Relaxed structures from a DFT study of a vacancy of Al in AlAs (F-43m)

They can include metastable forms and reference structures, such as a clean host or a free molecule. Learned potentials proposed many of the starting structures, and made any amorphous part.

A periodic cell (Al127As128, charge -1, net moment 2 μB), relaxed in r2SCAN:
255
Lattice="-11.3575 11.3575 11.3575 11.3575 -11.3575 11.3575 11.3575 11.3575 -11.3575" pbc="T T T"
Al 8.597 11.441 -8.594
Al 11.358 8.554 -8.518
As 7.107 7.111 -7.098
As 12.774 7.112 -7.102
As 9.947 9.984 -7.11
Al 5.686 5.686 -5.683
Al 11.359 5.69 -5.684
Al 8.54 8.551 -5.701
Al 5.689 11.361 -5.69
Al 8.529 14.166 -5.691
Al 5.681 17.028 -5.681
As 7.098 4.26 -4.259
As 4.259 7.095 -4.257
As 9.937 7.111 -4.268
As 7.101 9.94 -4.262
As 4.261 12.772 -4.261
As 7.104 15.608 -4.266
Al 11.363 8.535 -2.857
Al 8.529 11.361 -2.85
Al 2.837 5.67 -2.837
Al 8.522 5.686 -2.847
Al 14.195 5.681 -2.844
Al 5.683 8.519 -2.844
Al 2.841 11.353 -2.839
Al 5.68 14.193 -2.841
Al 2.836 17.044 -2.832
As 4.253 4.25 -1.414
As 9.937 4.261 -1.425
As 15.611 4.258 -1.426
As 1.413 7.079 -1.412
As 7.096 7.095 -1.42
As 12.774 7.105 -1.428
As 4.256 9.928 -1.417
As 9.938 9.937 -1.421
As 1.42 12.774 -1.418
As 7.099 12.772 -1.422
As 4.259 15.617 -1.42
As 1.421 18.468 -1.412
Al 5.669 0.003 0.01
Al 2.828 2.807 0.011
Al 8.518 2.839 -0.004
Al 14.2 2.836 0
Al 19.907 2.755 0.032
Al 5.676 5.67 0.001
Al 11.359 5.681 -0.006
Al 17.038 5.667 -0.001
Al 2.835 8.501 0.004
Al 8.519 8.516 -0.003
Al 0.001 11.351 0.001
Al 5.678 11.353 -0.002
Al 2.838 14.198 0.001
Al 8.515 14.196 -0.001
Al -0.002 17.048 0.005
Al -0.076 0.083 0.079
As 1.408 -1.373 1.429
As 7.098 -1.421 1.419
As 12.778 -1.421 1.419
As 18.474 -1.398 1.426
As 4.252 1.406 1.436
As 9.937 1.418 1.418
As 15.62 1.418 1.418
As 18.455 4.237 1.393
As 1.439 4.268 1.401
As 7.1 4.254 1.42
As 12.777 4.258 1.417
As 4.252 7.081 1.426
As 9.938 7.097 1.419
As 15.615 7.093 1.416
As 1.418 9.928 1.421
As 7.096 9.932 1.419
As -1.417 12.774 1.422
As 4.258 12.774 1.419
As 9.936 12.776 1.419
As 1.419 15.62 1.42
As 7.094 15.618 1.419
As -1.417 18.47 1.422
As -1.313 1.598 1.526
Al 5.662 -2.823 2.845
Al 11.358 -2.84 2.839
Al 17.053 -2.823 2.833
Al 8.514 0 2.841
Al 14.201 0.001 2.837
Al 5.669 2.838 2.839
Al 11.358 2.838 2.839
Al 17.047 2.838 2.839
Al 8.518 5.676 2.838
Al 14.197 5.676 2.84
Al 0 8.5 2.839
Al 5.676 8.508 2.841
Al 11.357 8.518 2.839
Al -2.838 11.351 2.84
Al 2.838 11.351 2.838
Al 8.516 11.355 2.839
Al 0 14.199 2.839
Al 5.675 14.197 2.84
Al -2.834 17.048 2.837
Al 2.834 17.048 2.841
Al 2.76 0.084 2.911
Al 2.838 5.643 2.868
As 18.464 1.406 4.241
As 1.317 1.6 4.153
As 7.091 -4.253 4.256
As 4.24 -1.397 4.251
As 9.937 -1.421 4.259
As 15.618 -1.421 4.259
As 7.096 1.417 4.26
As 12.778 1.418 4.261
As 4.263 4.238 4.285
As -1.436 4.268 4.278
As 9.938 4.258 4.261
As 15.615 4.254 4.258
As -4.252 7.08 4.252
As 1.425 7.092 4.264
As 7.1 7.093 4.261
As 12.776 7.097 4.259
As -1.418 9.928 4.257
As 4.259 9.933 4.258
As 9.938 9.937 4.259
As -4.258 12.774 4.259
As 1.417 12.774 4.256
As 7.096 12.776 4.258
As -1.42 15.62 4.258
As 4.254 15.619 4.255
Al 0.071 0.085 5.597
Al 2.809 2.76 5.648
Al 5.675 -5.676 5.677
Al 2.839 -2.822 5.678
Al 8.517 -2.842 5.679
Al 14.2 -2.841 5.677
Al 5.671 -0.005 5.682
Al 11.357 -0.003 5.681
Al 8.515 2.836 5.679
Al 14.197 2.839 5.682
Al 0.028 5.644 5.677
Al 5.678 5.668 5.68
Al 11.356 5.681 5.683
Al -2.835 8.501 5.674
Al 2.841 8.511 5.681
Al 8.518 8.515 5.68
Al 14.196 8.516 5.681
Al -5.678 11.353 5.68
Al -0.001 11.351 5.677
Al 5.678 11.354 5.678
Al -2.838 14.198 5.677
Al 2.835 14.197 5.674
Al 8.518 14.193 5.682
As 4.255 -4.256 7.094
As 9.935 -4.265 7.097
As 1.412 -1.396 7.078
As 7.1 -1.423 7.099
As 12.777 -1.426 7.101
As -1.403 1.407 7.09
As 4.273 1.418 7.112
As 9.939 1.418 7.1
As 1.446 4.238 7.1
As 7.105 4.258 7.104
As 12.778 4.261 7.103
As -7.096 7.095 7.098
As -1.413 7.082 7.092
As 4.262 7.093 7.101
As 9.941 7.104 7.105
As -4.256 9.928 7.095
As 1.419 9.933 7.098
As 7.098 9.935 7.096
As -7.1 12.772 7.1
As -1.42 12.774 7.097
As 4.252 12.775 7.091
As 9.936 12.775 7.102
As 1.416 15.619 7.093
As 7.092 15.616 7.093
Al 11.358 -8.519 8.529
Al 8.517 -5.69 8.52
Al 11.355 -2.85 8.521
Al 5.678 -2.843 8.518
Al 2.842 -0.005 8.509
Al 8.518 -0.003 8.519
Al 0 2.838 8.507
Al 5.684 2.835 8.523
Al 11.357 2.84 8.521
Al -2.838 5.67 8.515
Al 2.84 5.668 8.517
Al 8.52 5.681 8.522
Al -5.683 8.519 8.522
Al 0.002 8.508 8.516
Al 5.679 8.515 8.518
Al 11.352 8.534 8.534
Al -8.529 11.361 8.528
Al -2.841 11.353 8.517
Al 2.839 11.354 8.517
Al 8.514 11.352 8.526
Al -5.68 14.193 8.519
Al 0.001 14.197 8.514
Al 5.673 14.193 8.513
As 9.911 -7.121 9.936
As 7.096 -4.265 9.935
As 4.259 -1.422 9.939
As 9.938 -1.425 9.938
As 1.421 1.418 9.934
As 7.105 1.418 9.945
As -1.419 4.254 9.938
As 4.265 4.258 9.943
As 9.941 4.262 9.943
As -4.259 7.095 9.935
As 1.422 7.093 9.939
As 7.102 7.101 9.941
As -7.101 9.94 9.94
As -1.42 9.932 9.935
As 4.257 9.935 9.937
As -4.261 12.772 9.939
As 1.419 12.776 9.936
As 7.084 12.775 9.923
As 9.944 9.959 9.955
Al 11.328 -5.716 11.361
Al 2.84 -2.842 11.356
Al 8.516 -2.847 11.355
Al 0.001 0.001 11.353
Al 5.679 -0.003 11.357
Al 2.839 2.836 11.354
Al 8.522 2.84 11.361
Al -5.686 5.686 11.361
Al -0.001 5.675 11.357
Al 5.682 5.681 11.359
Al -2.842 8.516 11.358
Al 2.841 8.515 11.357
Al 8.518 8.535 11.357
Al -8.54 8.551 11.379
Al 0 11.355 11.356
Al 5.687 11.352 11.353
As 9.933 -4.266 12.772
As 1.42 -1.421 12.776
As 7.099 -1.424 12.777
As 4.261 1.419 12.778
As 1.422 4.258 12.777
As 7.103 4.262 12.78
As -7.107 7.111 12.775
As -1.42 7.096 12.777
As 4.266 7.104 12.78
Al 8.521 -5.715 14.169
Al 5.681 -2.85 14.194
Al 2.841 -0.003 14.196
Al 0 2.839 14.197
Al 5.682 2.84 14.196
Al -2.845 5.681 14.198
Al 2.844 5.681 14.195
As 4.262 -1.426 15.616
As 1.421 1.418 15.617
As -1.423 4.258 15.616
As 4.264 4.261 15.617
As 1.42 7.096 15.616
Al -0.002 0.001 17.04
Al 2.843 2.839 17.037
Al 0.001 5.675 17.037
As 1.42 -1.421 18.457
As 1.419 4.254 18.455
As 1.402 1.405 21.304

A periodic cell (Al127As128, charge -1), relaxed in r2SCAN:
255
Lattice="-11.3575 11.3575 11.3575 11.3575 -11.3575 11.3575 11.3575 11.3575 -11.3575" pbc="T T T"
As 9.932 9.933 -7.104
Al 5.678 5.678 -5.679
Al 8.515 8.516 -5.684
As 7.1 4.259 -4.259
As 12.777 4.262 -4.263
As 4.259 7.1 -4.259
As 9.938 7.099 -4.262
As 7.098 9.938 -4.262
As 4.261 12.777 -4.263
Al 5.67 2.843 -2.841
Al 11.357 2.841 -2.84
Al 2.843 5.669 -2.841
Al 8.518 5.68 -2.841
Al 14.198 5.68 -2.842
Al 5.679 8.518 -2.84
Al 11.358 8.52 -2.843
Al 2.841 11.357 -2.84
Al 8.519 11.358 -2.843
Al 5.679 14.199 -2.842
As 7.096 1.421 -1.419
As 12.777 1.421 -1.419
As 4.273 4.272 -1.418
As 9.939 4.261 -1.419
As 15.617 4.258 -1.423
As 1.421 7.095 -1.419
As 7.106 7.106 -1.419
As 12.777 7.1 -1.421
As 4.261 9.939 -1.419
As 9.94 9.941 -1.421
As 1.421 12.778 -1.419
As 7.1 12.778 -1.421
As 4.258 15.618 -1.423
As 1.31 1.309 -1.232
Al 2.806 2.805 -0.08
Al 5.669 0 0.001
Al 11.357 0 0.002
Al 17.046 0 0.001
Al 8.515 2.84 -0.001
Al 14.197 2.843 0.002
Al 0 5.668 0.001
Al 5.684 5.683 -0.002
Al 11.357 5.683 0.003
Al 2.84 8.515 -0.001
Al 8.522 8.522 0.003
Al 0 11.357 0.002
Al 5.682 11.357 0.003
Al 2.843 14.197 0.002
Al 0 17.047 0.001
As 7.1 -1.419 1.417
As 12.776 -1.423 1.421
As 4.263 1.447 1.4
As 9.938 1.423 1.421
As 15.614 1.419 1.417
As 21.262 1.45 1.439
As 1.447 4.261 1.399
As 7.105 4.266 1.421
As 12.777 4.264 1.424
As -1.419 7.1 1.417
As 4.266 7.104 1.421
As 9.941 7.104 1.425
As 1.422 9.938 1.421
As 7.103 9.941 1.425
As -1.423 12.777 1.421
As 4.264 12.778 1.424
As 1.419 15.615 1.417
Al 11.359 -2.845 2.844
Al 2.842 0.031 2.808
Al 8.518 -0.001 2.839
Al 14.197 0.001 2.839
Al 19.873 -0.031 2.807
Al 0.031 2.84 2.806
Al 5.678 2.841 2.831
Al 11.356 2.845 2.844
Al 17.037 2.838 2.833
Al 2.841 5.678 2.83
Al 8.52 5.683 2.845
Al 14.192 5.687 2.849
Al -0.001 8.518 2.838
Al 5.683 8.52 2.844
Al -2.845 11.359 2.844
Al 2.845 11.356 2.844
Al 0.001 14.197 2.838
Al 5.686 14.193 2.85
Al 2.838 17.038 2.833
Al -0.031 19.875 2.806
Al 11.355 8.524 2.854
Al 8.523 11.355 2.854
As 4.253 -1.414 4.244
As 18.461 1.414 4.244
As -1.414 4.252 4.243
As 1.413 18.463 4.244
As 7.097 -4.259 4.259
As 12.774 -4.267 4.268
As 9.939 -1.42 4.26
As 15.614 -1.423 4.256
As 1.425 1.425 4.253
As 7.1 1.423 4.256
As 12.776 1.42 4.26
As 4.262 4.262 4.256
As 9.941 4.267 4.268
As 15.618 4.26 4.258
As -4.259 7.097 4.258
As 1.422 7.1 4.256
As 7.102 7.102 4.265
As 12.778 7.107 4.274
As -1.42 9.939 4.259
As 4.266 9.941 4.267
As 9.941 9.941 4.276
As -4.267 12.774 4.267
As 1.42 12.777 4.259
As 7.107 12.778 4.274
As -1.423 15.615 4.255
As 4.259 15.619 4.258
Al 5.683 -5.683 5.682
Al 11.364 -5.697 5.698
Al 2.835 -2.835 5.665
Al 8.52 -2.842 5.679
Al 14.197 -2.841 5.679
Al 0 0 5.663
Al 5.677 0.003 5.671
Al 11.357 0 5.681
Al 17.037 -0.003 5.671
Al -2.836 2.835 5.664
Al 2.842 2.842 5.673
Al 8.518 2.841 5.679
Al 14.195 2.842 5.679
Al -5.683 5.683 5.682
Al 0.002 5.677 5.671
Al 5.679 5.679 5.678
Al 11.351 5.697 5.698
Al -2.842 8.52 5.679
Al 2.841 8.517 5.678
Al 8.518 8.519 5.699
Al -5.696 11.364 5.698
Al 0 11.358 5.68
Al 5.695 11.351 5.698
Al -2.841 14.197 5.678
Al 2.842 14.196 5.679
Al -0.003 17.038 5.671
As 7.101 -7.101 7.103
As 12.769 -7.118 7.125
As 4.256 -4.256 7.091
As 9.938 -4.26 7.1
As 1.418 -1.418 7.091
As 7.096 -1.42 7.095
As 12.777 -1.42 7.1
As -1.418 1.418 7.091
As 4.258 1.42 7.096
As 9.938 1.42 7.1
As -4.256 4.256 7.091
As 1.419 4.258 7.096
As 7.098 4.258 7.098
As 12.777 4.26 7.1
As -7.101 7.101 7.103
As -1.42 7.096 7.094
As 4.257 7.098 7.098
As 9.945 7.118 7.125
As -4.26 9.938 7.099
As 1.42 9.938 7.099
As 7.116 9.945 7.124
As -7.117 12.769 7.124
As -1.42 12.777 7.099
As 4.259 12.777 7.099
Al 8.529 -5.689 8.524
Al 5.678 -2.841 8.516
Al 11.359 -2.844 8.521
Al 2.838 -0.001 8.514
Al 8.516 0 8.518
Al -0.001 2.838 8.514
Al 5.678 2.839 8.517
Al 11.356 2.844 8.521
Al -2.841 5.678 8.516
Al 2.839 5.678 8.517
Al 8.514 5.688 8.516
Al 14.185 5.689 8.523
Al -5.689 8.529 8.523
Al 0 8.516 8.517
Al 5.687 8.514 8.516
Al -2.843 11.359 8.521
Al 2.843 11.356 8.521
Al 5.688 14.186 8.523
Al 11.432 -8.601 8.607
Al 11.282 8.602 8.608
Al 8.599 11.282 8.606
Al -8.6 11.433 8.606
As 9.955 -7.107 9.926
As 7.099 -4.261 9.935
As 4.257 -1.42 9.937
As 9.936 -1.42 9.939
As 1.417 1.417 9.936
As 7.096 1.419 9.939
As -1.42 4.257 9.937
As 4.252 4.252 9.938
As 9.936 4.262 9.938
As -4.261 7.1 9.935
As 1.418 7.096 9.939
As 7.084 7.085 9.939
As 12.759 7.107 9.926
As -1.42 9.936 9.938
As 4.262 9.936 9.938
As -7.106 9.956 9.925
As 7.105 12.759 9.925
As 10.046 10.049 10.126
Al 8.523 -8.524 11.325
Al -8.523 8.524 11.325
Al 8.55 8.552 11.277
Al 5.678 -5.678 11.356
Al 2.837 -2.837 11.361
Al 8.514 -2.84 11.36
Al 0 0 11.362
Al 5.675 0.001 11.36
Al -2.837 2.837 11.361
Al 2.835 2.835 11.36
Al 8.518 2.842 11.356
Al -5.678 5.678 11.356
Al 0.001 5.675 11.36
Al 5.673 5.674 11.356
Al -2.84 8.514 11.36
Al 2.842 8.517 11.356
As 7.101 -7.102 12.771
As 4.258 -4.258 12.781
As 1.419 -1.419 12.784
As 7.093 -1.42 12.781
As -1.419 1.419 12.784
As 4.254 1.416 12.782
As -4.258 4.258 12.781
As 1.416 4.254 12.782
As 7.091 4.253 12.779
As -7.102 7.102 12.771
As -1.42 7.093 12.781
As 4.252 7.091 12.779
As 9.91 7.096 12.757
As -9.905 9.906 12.797
As 7.094 9.91 12.757
Al 8.519 -5.68 14.19
Al 5.671 -2.835 14.207
Al 2.834 0.002 14.211
Al 0.002 2.834 14.211
Al 5.674 2.837 14.202
Al -2.835 5.671 14.207
Al 2.837 5.674 14.202
Al 8.516 5.68 14.188
Al -5.68 8.519 14.191
Al 5.679 8.516 14.188
As 4.25 -1.421 15.632
As 1.416 1.416 15.634
As -1.421 4.25 15.632
As 4.255 4.255 15.623
As 7.095 7.095 15.614
Al 2.817 -2.817 17.073
Al 0 0 17.076
Al -2.817 2.817 17.073
Al 2.839 2.838 17.057
As 1.408 -1.408 18.506
As -1.409 1.408 18.506

A periodic cell (Al127As128, charge -1), relaxed in HSE06:
255
Lattice="-11.3653 11.3653 11.3653 11.3653 -11.3653 11.3653 11.3653 11.3653 -11.3653" pbc="T T T"
As 9.939 9.939 -7.107
Al 8.519 8.52 -5.687
As 7.104 4.262 -4.264
As 9.944 7.103 -4.265
As 7.102 9.945 -4.265
Al 5.671 2.844 -2.846
Al 11.364 2.842 -2.842
Al 2.844 5.672 -2.846
Al 8.522 5.682 -2.843
Al 14.208 5.683 -2.844
Al 5.682 8.523 -2.843
Al 11.365 8.525 -2.846
Al 2.841 11.365 -2.842
Al 8.524 11.366 -2.846
Al 5.682 14.209 -2.844
As 7.098 1.422 -1.422
As 12.786 1.421 -1.421
As 4.272 4.272 -1.421
As 9.945 4.263 -1.421
As 15.629 4.26 -1.425
As 1.421 7.099 -1.422
As 7.108 7.109 -1.421
As 12.786 7.104 -1.423
As 4.263 9.946 -1.421
As 9.946 9.947 -1.423
As 1.421 12.787 -1.421
As 7.104 12.787 -1.423
As 4.259 15.63 -1.425
As 1.292 1.292 -1.223
Al 2.8 2.8 -0.092
Al 11.365 0 0.001
Al 17.059 0.001 -0.001
Al 8.52 2.841 -0.003
Al 14.207 2.845 0
Al 5.685 5.685 -0.004
Al 11.364 5.686 0.001
Al 2.84 8.52 -0.003
Al 8.527 8.527 0.002
Al -0.001 11.365 0.001
Al 5.685 11.365 0.001
Al 2.844 14.207 0
Al 0.001 17.059 -0.001
As 9.944 1.424 1.421
As 15.625 1.419 1.417
As 4.264 1.451 1.395
As 1.45 4.264 1.395
As 7.109 4.269 1.42
As 12.786 4.267 1.423
As 4.268 7.109 1.42
As 9.948 7.108 1.424
As 1.423 9.945 1.421
As 7.107 9.948 1.424
As 4.266 12.786 1.423
As 1.419 15.626 1.417
Al 2.854 0.039 2.817
Al 8.523 -0.001 2.839
Al 14.206 0.001 2.839
Al 19.875 -0.039 2.817
Al 5.681 2.843 2.83
Al 11.363 2.847 2.845
Al 17.048 2.84 2.833
Al 0.038 2.854 2.816
Al 2.842 5.682 2.83
Al 8.525 5.687 2.845
Al -0.001 8.524 2.839
Al 5.686 8.526 2.845
Al 2.846 11.363 2.845
Al 0 14.207 2.839
Al 2.84 17.049 2.833
Al -0.039 19.876 2.817
Al 14.202 5.69 2.85
Al 11.362 8.529 2.854
Al 8.529 11.363 2.854
Al 5.69 14.203 2.85
As 4.258 -1.415 4.249
As 18.471 1.415 4.248
As -1.415 4.258 4.248
As 1.414 18.472 4.248
As 12.782 -4.27 4.269
As 9.945 -1.421 4.261
As 15.626 -1.424 4.257
As 1.426 1.426 4.258
As 7.104 1.424 4.257
As 12.785 1.421 4.261
As 4.264 4.265 4.257
As 9.947 4.27 4.269
As 15.629 4.262 4.259
As 1.423 7.104 4.257
As 7.106 7.107 4.266
As 12.786 7.112 4.275
As -1.422 9.945 4.261
As 4.27 9.948 4.269
As 9.947 9.947 4.277
As -4.271 12.783 4.269
As 1.42 12.785 4.261
As 7.112 12.787 4.275
As -1.424 15.626 4.257
As 4.261 15.629 4.259
Al 11.371 -5.701 5.7
Al 2.837 -2.837 5.669
Al 8.525 -2.844 5.681
Al 14.206 -2.843 5.681
Al -0.001 0 5.669
Al 5.683 0.002 5.676
Al 11.365 0 5.683
Al 17.046 -0.002 5.676
Al -2.838 2.837 5.669
Al 2.845 2.845 5.678
Al 8.523 2.843 5.681
Al 14.204 2.844 5.681
Al 0.002 5.683 5.676
Al 5.683 5.683 5.681
Al 11.358 5.701 5.7
Al -2.845 8.526 5.681
Al 2.843 8.523 5.681
Al 8.523 8.524 5.7
Al -5.702 11.372 5.7
Al -0.001 11.365 5.683
Al 5.701 11.359 5.7
Al -2.844 14.207 5.681
Al 2.844 14.205 5.681
Al -0.003 17.047 5.676
As 7.106 -7.106 7.105
As 12.777 -7.124 7.127
As 4.259 -4.259 7.095
As 9.945 -4.263 7.102
As 15.626 -4.261 7.102
As 1.419 -1.419 7.096
As 7.102 -1.421 7.1
As 12.785 -1.421 7.103
As -1.42 1.419 7.096
As 4.262 1.421 7.1
As 9.944 1.421 7.103
As 15.628 1.421 7.1
As -4.26 4.259 7.095
As 1.42 4.263 7.1
As 7.103 4.261 7.102
As 12.785 4.263 7.102
As -7.107 7.106 7.105
As -1.422 7.102 7.099
As 4.26 7.103 7.102
As 9.952 7.124 7.128
As -4.264 9.945 7.102
As 1.421 9.945 7.103
As 7.124 9.953 7.127
As -7.125 12.778 7.127
As -1.422 12.786 7.103
As 4.262 12.785 7.102
As 1.421 15.628 7.099
Al 8.536 -5.693 8.527
Al 5.682 -2.844 8.521
Al 11.366 -2.846 8.526
Al 2.84 0 8.52
Al 8.523 0 8.523
Al -0.001 2.841 8.52
Al 5.682 2.842 8.522
Al 11.363 2.846 8.526
Al -2.844 5.682 8.521
Al 2.842 5.683 8.522
Al 8.52 5.693 8.52
Al 14.194 5.693 8.527
Al -5.694 8.536 8.527
Al 0 8.523 8.523
Al 5.693 8.521 8.519
Al -2.847 11.367 8.526
Al 2.845 11.363 8.526
Al 5.693 14.194 8.527
Al 11.281 8.614 8.611
Al 8.613 11.281 8.611
As 9.967 -7.113 9.926
As 7.105 -4.265 9.94
As 4.26 -1.422 9.942
As 9.943 -1.421 9.945
As 1.418 1.418 9.942
As 7.101 1.42 9.945
As -1.422 4.261 9.942
As 4.256 4.256 9.944
As 9.943 4.266 9.943
As -4.265 7.105 9.94
As 1.419 7.102 9.945
As 7.092 7.093 9.945
As 12.763 7.113 9.926
As -1.422 9.944 9.944
As 4.266 9.943 9.943
As -7.114 9.967 9.926
As 7.112 12.763 9.926
As 10.072 10.073 10.143
Al 8.522 -8.522 11.319
Al -8.523 8.522 11.319
Al 8.564 8.565 11.273
Al 5.681 -5.681 11.362
Al 11.363 -5.694 11.364
Al 2.838 -2.839 11.367
Al 8.52 -2.842 11.366
Al -0.001 0 11.368
Al 5.679 0.001 11.367
Al -2.84 2.839 11.367
Al 2.837 2.838 11.367
Al 8.524 2.845 11.362
Al -5.682 5.681 11.362
Al 0 5.68 11.367
Al 5.679 5.68 11.362
Al -2.842 8.52 11.366
Al 2.844 8.524 11.362
Al -5.694 11.364 11.364
As 9.892 -9.893 12.826
As 7.106 -7.107 12.777
As 4.26 -4.261 12.788
As 9.945 -4.261 12.782
As 1.419 -1.42 12.791
As 7.098 -1.421 12.789
As -1.42 1.42 12.791
As 4.257 1.417 12.789
As 9.941 1.42 12.786
As -4.261 4.261 12.788
As 1.417 4.257 12.789
As 7.096 4.256 12.786
As -7.108 7.107 12.778
As -1.422 7.098 12.789
As 4.255 7.097 12.786
As 9.914 7.101 12.76
As -9.893 9.892 12.827
As -4.261 9.946 12.782
As 1.42 9.942 12.786
As 7.101 9.914 12.76
Al 8.524 -5.683 14.198
Al 5.674 -2.837 14.215
Al 2.835 0.002 14.219
Al 8.518 0.002 14.21
Al 0.002 2.836 14.219
Al 5.678 2.84 14.21
Al -2.838 5.675 14.215
Al 2.839 5.679 14.21
Al 8.522 5.683 14.195
Al -5.684 8.525 14.198
Al 0.001 8.518 14.21
Al 5.683 8.522 14.195
As 7.103 -4.264 15.625
As 4.252 -1.422 15.641
As 1.417 1.418 15.642
As -1.422 4.253 15.641
As 4.258 4.259 15.631
As -4.265 7.103 15.625
As 7.1 7.1 15.622
Al 5.678 -5.678 17.049
Al -5.679 5.678 17.049
Al 5.681 5.682 17.046
Al 2.818 -2.818 17.083
Al -0.001 0 17.085
Al -2.819 2.818 17.083
Al 2.841 2.841 17.066
As 1.408 -1.409 18.517
As -1.41 1.409 18.517
Al 2.751 0.084 19.976
Al 0.083 2.751 19.976
